Relaxed point defects in Ba2In2O5 (Ima2)

Each is one defect in a periodic cell, named by the atoms that it adds and removes. Nearby atoms may have rearranged, and its site needn't be the most stable one. Unless it was free, the lattice is the bulk crystal's, which may come from another functional.

One interstitial Cu atom (Ba20CuIn20O50, charge +1), loosely relaxed in r2SCAN:
91
Lattice="-8.3553 3.0673 8.9738 8.3553 3.0673 8.9738 -8.3553 9.2019 -2.9913" pbc="T T T"
O -6.047 9.588 -0.164
O -2.406 3.586 -0.141
Ba -6.518 6.017 0.012
In -8.276 9.177 -0.015
Cu -2.588 4.591 1.404
O -0.161 1.58 1.527
O -8.18 7.682 1.494
O -8.362 10.657 1.558
O -4.135 8.319 2.142
O -2.403 5.611 2.95
O -6.121 5.798 2.861
In -0.041 6.111 2.952
Ba -10.141 9.135 3.03
Ba -6.462 9.299 2.974
Ba -1.833 9.306 2.985
In -4.248 6.511 3.147
Ba -1.826 2.81 3.348
O 0.094 4.591 4.479
O -8.205 7.649 4.482
O -0.195 7.616 4.458
O -8.392 10.767 4.477
O -4.17 6.943 5.183
O -12.57 11.496 5.229
O 2.342 2.782 5.817
O -5.996 9.542 5.776
O -2.27 9.546 5.837
O -6.087 3.424 5.875
O -10.617 9.02 5.858
In -8.204 9.222 5.912
In -0.016 9.196 5.947
In 0.124 3.073 5.996
O -2.252 3.298 5.965
Ba -1.833 5.994 5.998
Ba -6.536 6.05 6.001
Ba 1.815 6.229 5.966
Ba -10.178 6.309 5.969
Ba -6.465 12.214 5.999
Ba -1.828 12.174 6.032
In 4.223 3.506 6.118
In -4.138 8.795 6.141
In -12.577 9.602 6.085
In -4.203 2.702 6.185
O -8.303 10.792 7.398
O -8.576 4.631 7.502
O 0.168 4.586 7.484
O -8.223 7.739 7.465
O -0.152 7.695 7.463
O 0.158 10.706 7.477
O -12.605 10.064 8.118
O 4.249 3.953 8.157
O -4.163 8.378 8.184
Ba -10.102 9.499 8.607
O -2.294 5.783 8.81
O 2.234 6.458 8.809
O -10.598 12.484 8.759
Ba -1.789 3.147 8.91
O -6.1 5.883 8.867
O -6.058 11.893 8.894
O -2.241 12.015 8.909
Ba -6.553 3.193 8.975
In -0.011 6.145 8.953
In -8.384 6.176 8.968
Ba -6.515 9.255 9.021
Ba -1.814 9.31 8.991
In -8.283 12.308 8.953
In -4.169 6.519 9.133
In -12.536 11.904 9.086
In 4.096 5.754 9.156
In -4.183 12.597 9.165
O 0.173 4.651 10.479
O -0.177 7.642 10.475
O -8.379 7.663 10.457
O -8.517 10.762 10.451
O -8.207 13.79 10.481
O 4.177 5.236 11.172
O -4.154 6.97 11.174
O -4.166 13.127 11.189
O -6.096 9.464 11.813
O -2.288 9.575 11.836
Ba -6.53 6.094 11.942
In -0.011 9.2 11.943
Ba -1.821 6.015 11.959
Ba 1.837 6.24 12
Ba -6.539 12.163 11.972
In -4.169 8.83 12.119
O -0.156 7.707 13.477
O -8.233 13.846 13.464
O -4.16 8.44 14.17
O -6.087 11.922 14.735
O -2.284 5.793 14.76
In -0.038 6.158 14.949

One interstitial Cu atom (Ba20CuIn20O50, charge +3), loosely relaxed in r2SCAN:
91
Lattice="-8.3553 3.0673 8.9738 8.3553 3.0673 8.9738 -8.3553 9.2019 -2.9913" pbc="T T T"
O -2.27 3.286 -0.168
O -6.075 9.544 -0.185
In -8.29 9.155 -0.008
O -0.044 1.505 1.446
O -8.074 7.619 1.524
O -8.488 10.688 1.512
O -4.185 8.599 2.121
Ba -1.75 2.965 2.861
Ba -10.139 9.036 2.968
Ba -6.559 9.362 3.033
Ba -1.809 9.364 3.032
In -4.174 6.88 3.096
O -5.511 5.333 3.168
O -2.81 5.354 3.184
Cu -4.165 4.497 4.215
O -8.566 10.794 4.442
O 0.111 4.608 4.469
O -8.203 7.621 4.457
O -0.168 7.623 4.458
O -4.189 7.181 5.131
O -12.539 11.429 5.184
O -5.507 3.726 5.262
O -2.829 3.712 5.266
O 2.301 2.764 5.785
O -10.647 8.862 5.819
In 0.161 3.076 5.926
In -8.383 9.216 5.938
In 0.012 9.217 5.938
O -6.117 9.584 5.853
O -2.254 9.582 5.853
Ba -6.531 6.128 5.974
Ba -1.839 6.133 5.98
Ba 1.822 6.221 6.008
Ba -6.552 12.215 6.025
Ba -1.818 12.216 6.029
In 4.168 3.497 6.144
In -12.54 9.542 6.128
In -4.178 2.443 6.173
In -4.186 8.97 6.159
O -8.398 4.553 7.424
O 0.027 4.554 7.425
O -8.266 7.696 7.461
O -0.102 7.697 7.462
O -8.529 10.689 7.481
O 0.161 10.691 7.481
O 4.171 3.838 8.186
O -4.185 8.44 8.176
O -12.539 10.026 8.164
O -6.075 5.846 8.804
O -2.295 5.847 8.808
O 2.257 6.357 8.807
O -10.647 12.61 8.785
In -8.319 6.12 8.916
In -0.044 6.12 8.918
Ba -10.202 9.036 8.926
Ba 1.834 9.036 8.929
Ba -6.557 9.281 8.939
Ba -1.812 9.28 8.936
O -6.129 11.954 8.881
O -2.245 11.954 8.875
Ba -6.538 3.156 9.014
Ba -1.831 3.157 9.017
In -12.539 11.922 9.013
In -8.428 12.223 8.966
In 4.17 5.705 9.136
In -4.185 6.565 9.091
In -4.186 12.573 9.144
O 0.035 4.573 10.421
O -8.297 7.641 10.461
O -0.07 7.641 10.462
O -8.651 10.686 10.498
O -8.238 13.757 10.49
O -4.185 6.96 11.143
O 4.171 5.201 11.16
O -4.185 12.895 11.232
Ba 1.738 6.036 11.843
O -6.07 9.5 11.773
O -2.301 9.498 11.764
Ba -6.505 6.041 11.915
Ba -1.865 6.04 11.911
In -8.222 9.161 11.948
In -0.158 9.162 11.945
Ba -6.585 12.104 11.944
In -4.185 8.796 12.113
O -0.113 7.676 13.441
O -8.165 13.864 13.418
O -4.184 8.412 14.159
O -2.322 5.833 14.746
O -6.081 11.935 14.793
In -0.185 6.144 14.901
Ba -1.835 9.287 14.984

One interstitial Cu atom (Ba20CuIn20O50, charge -1), loosely relaxed in r2SCAN:
91
Lattice="-8.3553 3.0673 8.9738 8.3553 3.0673 8.9738 -8.3553 9.2019 -2.9913" pbc="T T T"
O -6.052 9.538 -0.147
Ba -6.513 5.975 0.044
In -8.295 9.16 -0.022
O -2.209 3.506 0.109
O -0.077 1.526 1.509
Cu -3.336 4.724 1.485
O -8.238 7.68 1.479
O -8.409 10.667 1.519
O -4.191 8.342 2.215
O -2.132 5.772 2.828
O -6.341 5.948 3.043
In -4.279 6.38 3.036
Ba -10.169 9.156 3.006
Ba -6.525 9.217 3.004
Ba -1.833 9.216 2.988
Ba -1.732 2.975 3.079
O 0.197 4.574 4.487
O -0.124 7.622 4.473
O -8.331 7.663 4.512
O -8.455 10.76 4.482
O -4.167 6.912 5.088
O -12.558 11.444 5.143
O -2.273 3.301 5.813
O -6.093 3.407 5.82
O -6.033 9.527 5.788
O -2.295 9.546 5.805
O 2.323 2.726 5.885
Ba -1.826 5.984 5.903
Ba -6.563 6.054 5.929
O -10.634 8.959 5.882
In -8.28 9.22 5.938
In 0.066 3.043 5.969
Ba 1.808 6.198 6
Ba -10.204 6.278 6.047
In -0.024 9.19 5.954
Ba -1.848 12.211 6.023
Ba -6.491 12.252 5.98
In -4.202 2.689 6.097
In -4.159 8.754 6.064
In -12.564 9.591 6.096
In 4.199 3.474 6.16
O -0.202 7.678 7.446
O -8.378 10.759 7.423
O 0.086 4.538 7.464
O -8.556 4.597 7.492
O -8.195 7.726 7.469
O 0.145 10.684 7.472
O -4.156 8.339 8.116
O -12.567 10.082 8.109
O 4.234 4.076 8.157
O -2.323 5.726 8.774
O -6.059 5.774 8.787
O 2.087 6.318 8.797
Ba -10.074 9.316 8.796
O -6.065 11.913 8.817
O -2.256 11.974 8.847
O -10.617 12.505 8.824
Ba -1.83 3.107 8.948
In -0.091 6.116 8.932
In -8.299 12.298 8.947
Ba -6.536 3.139 8.969
In -8.322 6.157 8.974
Ba -6.477 9.283 8.97
Ba -1.817 9.302 8.958
In -4.179 6.496 9.088
In 4.086 5.891 9.181
In -12.536 11.866 9.151
In -4.182 12.608 9.158
O -8.439 10.775 10.436
O 0.095 4.625 10.474
O -8.063 7.627 10.466
O -0.233 7.627 10.464
O -8.215 13.793 10.466
O -4.155 6.984 11.123
O 4.166 5.226 11.2
O -4.193 13.058 11.201
O -6.052 9.557 11.809
O -2.325 9.601 11.783
Ba 1.814 6.29 11.947
In -8.314 9.168 11.909
Ba -6.476 6.031 11.985
Ba -1.836 5.993 11.981
In -0.113 9.205 11.955
Ba -6.55 12.195 11.98
In -4.176 8.826 12.108
O -0.277 7.687 13.492
O -8.234 13.838 13.466
O -4.164 8.376 14.141
O -2.318 5.732 14.815
O -6.083 11.912 14.789
In -0.055 6.133 14.939

One interstitial Cu atom (Ba20CuIn20O50, atomic moments summing to 0.7 μB), loosely relaxed in r2SCAN:
91
Lattice="-8.3553 3.0673 8.9738 8.3553 3.0673 8.9738 -8.3553 9.2019 -2.9913" pbc="T T T"
O -6.038 9.496 -0.177
O -2.258 3.355 -0.052
In -8.283 9.187 -0.033
O -0.012 1.535 1.458
O -8.213 7.683 1.487
O -8.379 10.681 1.489
O -4.184 8.29 2.174
Ba -1.595 3.078 2.929
O -6.126 5.771 2.865
O -2.24 5.773 2.859
Ba -10.155 9.177 3
Ba -6.501 9.254 3.023
Ba -1.865 9.253 3.022
In -4.182 6.465 3.161
Cu -4.192 3.95 3.76
O 0.21 4.599 4.458
O -8.219 7.625 4.491
O -0.148 7.626 4.491
O -8.437 10.752 4.492
O -12.54 11.419 5.134
O -4.183 7.04 5.179
O -10.632 8.894 5.837
O -2.296 9.578 5.846
O 2.322 2.723 5.856
O -6.184 3.265 5.874
O -2.178 3.262 5.883
Ba -6.499 5.964 5.911
Ba -1.867 5.963 5.91
O -6.069 9.578 5.853
In 0.069 3.053 5.959
Ba 1.817 6.249 5.998
In -8.327 9.195 5.961
In -0.04 9.197 5.96
Ba -6.547 12.22 6.003
Ba -1.819 12.22 6.003
In -4.182 2.724 6.083
In -4.183 8.863 6.149
In -12.539 9.574 6.108
In 4.172 3.499 6.2
O -8.523 4.59 7.45
O 0.159 4.59 7.451
O -8.202 7.69 7.468
O -0.165 7.691 7.467
O -8.481 10.698 7.482
O 0.114 10.7 7.483
O 4.172 3.978 8.242
O -4.183 8.446 8.196
O -12.539 9.931 8.175
O -6.032 5.771 8.733
O -2.336 5.768 8.729
O -6.087 12.093 8.803
O -2.285 12.091 8.799
O -10.686 12.561 8.792
Ba -6.528 3.116 8.921
Ba -1.84 3.113 8.919
In -8.259 6.129 8.918
In -0.109 6.129 8.917
O 2.246 6.425 8.926
In -8.441 12.254 8.939
Ba -10.161 9.076 8.981
Ba 1.795 9.075 8.982
Ba -6.521 9.355 8.969
Ba -1.846 9.356 8.969
In -4.183 6.556 9.066
In -12.539 11.794 9.108
In 4.172 5.83 9.222
In -4.185 12.752 9.181
O -0.001 4.602 10.429
O -8.118 7.631 10.449
O -0.249 7.63 10.447
O -8.506 10.751 10.46
O -8.345 13.748 10.463
O -4.183 7.035 11.106
O -4.183 13.052 11.233
O 4.17 5.531 11.355
O -6.06 9.598 11.807
O -2.304 9.598 11.8
Ba 1.578 6.144 11.9
In -8.306 9.198 11.933
In -0.06 9.196 11.932
Ba -6.432 6.018 11.977
Ba -1.936 6.017 11.977
Ba -6.567 12.243 11.973
In -4.181 8.872 12.108
O -0.224 7.666 13.43
O -8.281 13.82 13.465
O -4.183 8.386 14.148
O -2.334 5.788 14.827
O -6.094 11.964 14.817
In -0.079 6.12 14.931
Ba -1.828 9.316 14.972

One interstitial Cu atom (Ba20CuIn20O50, charge +2, atomic moments summing to 0.9 μB), loosely relaxed in r2SCAN:
91
Lattice="-8.3553 3.0673 8.9738 8.3553 3.0673 8.9738 -8.3553 9.2019 -2.9913" pbc="T T T"
O -6.043 9.49 -0.203
O -2.229 3.293 -0.061
In -8.276 9.17 -0.021
O 0.015 1.517 1.448
O -8.239 7.683 1.486
O -8.346 10.673 1.5
O -4.179 8.44 2.154
O -6.236 5.785 2.807
Ba -1.535 3.006 2.917
O -2.95 5.244 2.861
Ba -10.105 9.092 2.995
Ba -6.542 9.333 3.035
Ba -1.857 9.267 3.036
In -4.43 6.668 3.086
Cu -4.123 4.099 3.777
O 0.213 4.632 4.448
O -8.219 7.627 4.504
O -0.164 7.602 4.469
O -8.483 10.76 4.5
O -5.305 3.704 5.147
O -4.191 7.049 5.104
O -12.572 11.422 5.194
O -2.14 3.323 5.726
O -2.283 9.567 5.809
O 2.283 2.773 5.89
Ba -6.534 6.02 5.931
Ba -1.857 6.006 5.925
O -10.644 8.894 5.864
In -0.041 9.198 5.948
O -6.078 9.571 5.864
In 0.05 3.072 5.965
In -8.338 9.204 5.97
Ba -6.565 12.23 6.012
Ba -1.827 12.221 6.03
Ba 1.818 6.239 6.076
In -4.179 8.867 6.112
In -12.554 9.539 6.147
In -3.958 2.539 6.19
In 4.131 3.539 6.262
O -8.433 4.549 7.428
O 0.124 4.594 7.465
O -8.223 7.689 7.486
O -0.178 7.689 7.462
O -8.479 10.688 7.516
O 0.092 10.698 7.475
O -4.175 8.408 8.142
O -12.545 9.928 8.203
O 4.165 3.984 8.307
O -2.356 5.738 8.726
O -6.046 5.766 8.73
O -6.094 12.11 8.839
O -2.298 12.128 8.789
O -10.66 12.556 8.811
In -8.245 6.121 8.922
In -0.152 6.123 8.924
Ba -6.501 9.355 8.929
Ba -6.544 3.11 9.006
Ba -1.82 3.098 8.994
O 2.261 6.417 8.954
Ba -10.174 9.033 9.004
Ba 1.769 9.067 8.973
Ba -1.861 9.353 8.969
In -8.434 12.243 8.976
In -4.193 6.545 9.062
In -12.532 11.816 9.065
In -4.195 12.769 9.215
In 4.189 5.849 9.285
O -0.025 4.586 10.445
O -0.295 7.622 10.439
O -8.133 7.644 10.471
O -8.568 10.701 10.504
O -8.3 13.764 10.505
O -4.187 7.032 11.098
O -4.161 12.949 11.293
O 4.183 5.602 11.466
O -5.986 9.629 11.754
O -2.27 9.551 11.845
Ba 1.565 6.152 11.854
In -8.078 9.193 11.945
In -0.068 9.183 11.937
Ba -6.407 5.998 11.998
Ba -1.952 6.009 11.95
Ba -6.566 12.21 11.987
In -4.148 8.84 12.139
O -8.213 13.857 13.437
O -0.191 7.636 13.465
O -4.198 8.399 14.178
O -2.408 5.772 14.827
O -6.11 11.962 14.818
In -0.296 6.117 14.933
Ba -1.842 9.324 14.984
